Relaxed crystal structures

NbCu4 (P63/mmc), relaxed in r2SCAN:
{"group": "P6_3/mmc", "cell": {"a": 4.085, "c": 9.108}, "sites": [["Nb", "2c", "1/3", "2/3", 0.25], ["Cu", "4e", 0, 0, 0.1235], ["Cu", "4f", "1/3", "2/3", 0.549]]}

NbCu4 (Immm), relaxed in r2SCAN:
{"group": "Immm", "cell": {"a": 2.561, "b": 4.202, "c": 11.888}, "sites": [["Nb", "2a", 0, 0, 0], ["Cu", "4i", 0, 0, 0.3955], ["Cu", "4j", 0.5, 0, 0.2135]]}

NbCu4 (I4/m), relaxed in r2SCAN:
{"group": "I4/m", "cell": {"a": 5.681, "c": 3.975}, "sites": [["Nb", "2a", 0, 0, 0], ["Cu", "8h", 0.1975, 0.4163, 0]]}

NbCu4 (Pmma), relaxed in r2SCAN:
{"group": "Pmma", "cell": {"a": 4.222, "b": 2.569, "c": 93.799}, "sites": [["Nb", "2e", 0.25, 0, 0.0198], ["Nb", "2e", 0.75, 0, 0.0593], ["Nb", "2e", 0.25, 0, 0.0988], ["Nb", "2e", 0.75, 0, 0.1383], ["Nb", "2e", 0.25, 0, 0.1779], ["Nb", "2e", 0.75, 0, 0.2174], ["Nb", "2e", 0.25, 0, 0.2569], ["Nb", "2e", 0.75, 0, 0.2966], ["Cu", "2f", 0.75, 0.5, 0.0066], ["Cu", "2f", 0.75, 0.5, 0.0329], ["Cu", "2f", 0.25, 0.5, 0.0461], ["Cu", "2f", 0.25, 0.5, 0.0725], ["Cu", "2f", 0.75, 0.5, 0.0856], ["Cu", "2f", 0.75, 0.5, 0.112], ["Cu", "2f", 0.25, 0.5, 0.1252], ["Cu", "2f", 0.25, 0.5, 0.1515], ["Cu", "2f", 0.75, 0.5, 0.1647], ["Cu", "2f", 0.75, 0.5, 0.1911], ["Cu", "2f", 0.25, 0.5, 0.2042], ["Cu", "2f", 0.25, 0.5, 0.2306], ["Cu", "2f", 0.75, 0.5, 0.2438], ["Cu", "2f", 0.75, 0.5, 0.2701], ["Cu", "2f", 0.25, 0.5, 0.2832], ["Cu", "2f", 0.25, 0.5, 0.3094], ["Cu", "2f", 0.75, 0.5, 0.3237], ["Cu", "2e", 0.25, 0, 0.332], ["Cu", "2e", 0.75, 0, 0.3472], ["Cu", "2f", 0.25, 0.5, 0.3547], ["Cu", "2f", 0.75, 0.5, 0.3703], ["Cu", "2e", 0.25, 0, 0.3775], ["Cu", "2e", 0.75, 0, 0.3933], ["Cu", "2f", 0.25, 0.5, 0.4004], ["Cu", "2f", 0.75, 0.5, 0.4162], ["Cu", "2e", 0.25, 0, 0.4233], ["Cu", "2e", 0.75, 0, 0.4391], ["Cu", "2f", 0.25, 0.5, 0.4463], ["Cu", "2f", 0.75, 0.5, 0.4621], ["Cu", "2e", 0.25, 0, 0.4692], ["Cu", "2e", 0.75, 0, 0.485], ["Cu", "2f", 0.25, 0.5, 0.4921]]}

NbCu4 (P2/m), relaxed in r2SCAN:
{"group": "P2/m", "cell": {"a": 4.271, "b": 2.574, "c": 92.529, "beta": 89.83}, "sites": [["Nb", "2m", 0.2487, 0, 0.0199], ["Nb", "2m", 0.746, 0, 0.0598], ["Nb", "2m", 0.2434, 0, 0.0997], ["Nb", "2m", 0.7407, 0, 0.1396], ["Nb", "2m", 0.2381, 0, 0.1795], ["Nb", "2m", 0.7354, 0, 0.2194], ["Nb", "2m", 0.2329, 0, 0.2591], ["Nb", "2m", 0.7303, 0, 0.2994], ["Cu", "2n", 0.7496, 0.5, 0.0066], ["Cu", "2n", 0.7478, 0.5, 0.0332], ["Cu", "2n", 0.2469, 0.5, 0.0465], ["Cu", "2n", 0.2451, 0.5, 0.0731], ["Cu", "2n", 0.7442, 0.5, 0.0864], ["Cu", "2n", 0.7425, 0.5, 0.113], ["Cu", "2n", 0.2416, 0.5, 0.1263], ["Cu", "2n", 0.2398, 0.5, 0.1529], ["Cu", "2n", 0.7389, 0.5, 0.1662], ["Cu", "2n", 0.7372, 0.5, 0.1928], ["Cu", "2n", 0.2363, 0.5, 0.206], ["Cu", "2n", 0.2346, 0.5, 0.2326], ["Cu", "2n", 0.7337, 0.5, 0.2459], ["Cu", "2n", 0.732, 0.5, 0.2726], ["Cu", "2n", 0.2311, 0.5, 0.2856], ["Cu", "2n", 0.2293, 0.5, 0.3119], ["Cu", "2n", 0.7278, 0.5, 0.327], ["Cu", "2m", 0.2264, 0, 0.3341], ["Cu", "2m", 0.7138, 0, 0.3517], ["Cu", "2n", 0.2095, 0.5, 0.3561], ["Cu", "2m", 0.0915, 0, 0.3778], ["Cu", "2n", 0.5999, 0.5, 0.376], ["Cu", "2m", 0.4478, 0, 0.399], ["Cu", "2n", 0.9427, 0.5, 0.3996], ["Cu", "2m", 0.7903, 0, 0.4218], ["Cu", "2n", 0.2919, 0.5, 0.4216], ["Cu", "2m", 0.1373, 0, 0.444], ["Cu", "2n", 0.6367, 0.5, 0.4441], ["Cu", "2m", 0.4824, 0, 0.4665], ["Cu", "2n", 0.9825, 0.5, 0.4664], ["Cu", "2m", 0.8277, 0, 0.4888], ["Cu", "2n", 0.3276, 0.5, 0.4888]]}

NbCu4 (C2/m), relaxed in r2SCAN:
{"group": "I2/m", "cell": {"a": 13.627, "b": 2.55, "c": 14.862, "beta": 95.11}, "sites": [["Nb", "4i", 0.2628, 0, 0.9634], ["Nb", "4i", 0.9634, 0, 0.8554], ["Cu", "4i", 0.5872, 0, 0.4879], ["Cu", "4i", 0.9365, 0, 0.438], ["Cu", "4i", 0.6397, 0, 0.3331], ["Cu", "4i", 0.7125, 0, 0.6171], ["Cu", "4i", 0.8155, 0, 0.3035], ["Cu", "4i", 0.8896, 0, 0.5956], ["Cu", "4i", 0.5168, 0, 0.1996], ["Cu", "4i", 0.3304, 0, 0.228]]}

NbCu4 (I-4), relaxed in r2SCAN:
{"group": "I-4", "cell": {"a": 10.684, "c": 6.763}, "sites": [["Nb", "2a", 0, 0, 0], ["Nb", "8g", 0.1979, 0.4013, 0.006], ["Nb", "2c", 0, 0.5, 0.25], ["Cu", "8g", 0.2002, 0.9011, 0.248], ["Cu", "8g", 0.0501, 0.0985, 0.3749], ["Cu", "8g", 0.2529, 0.4997, 0.3774], ["Cu", "8g", 0.4488, 0.8984, 0.3719], ["Cu", "8g", 0.6491, 0.2996, 0.3747], ["Cu", "8g", 0.8479, 0.7026, 0.3778]]}

NbCu2 (P6/mmm), no spin, relaxed in r2SCAN:
{"group": "P6/mmm", "cell": {"a": 4.261, "c": 2.576}, "sites": [["Nb", "1a", 0, 0, 0], ["Cu", "2d", "1/3", "2/3", 0.5]]}

NbCu4 (Pmma), relaxed in r2SCAN:
{"group": "Pmma", "cell": {"a": 4.223, "b": 2.566, "c": 46.958}, "sites": [["Nb", "2e", 0.25, 0, 0.0395], ["Nb", "2e", 0.25, 0, 0.1973], ["Nb", "2e", 0.25, 0, 0.7233], ["Nb", "2e", 0.25, 0, 0.8815], ["Cu", "2e", 0.25, 0, 0.3473], ["Cu", "2e", 0.25, 0, 0.4384], ["Cu", "2e", 0.25, 0, 0.5301], ["Cu", "2e", 0.25, 0, 0.6221], ["Cu", "2f", 0.25, 0.5, 0.0921], ["Cu", "2f", 0.25, 0.5, 0.1447], ["Cu", "2f", 0.25, 0.5, 0.2499], ["Cu", "2f", 0.25, 0.5, 0.3023], ["Cu", "2f", 0.25, 0.5, 0.3927], ["Cu", "2f", 0.25, 0.5, 0.4842], ["Cu", "2f", 0.25, 0.5, 0.576], ["Cu", "2f", 0.25, 0.5, 0.6692], ["Cu", "2f", 0.25, 0.5, 0.7763], ["Cu", "2f", 0.25, 0.5, 0.8289], ["Cu", "2f", 0.25, 0.5, 0.9342], ["Cu", "2f", 0.25, 0.5, 0.9868]]}
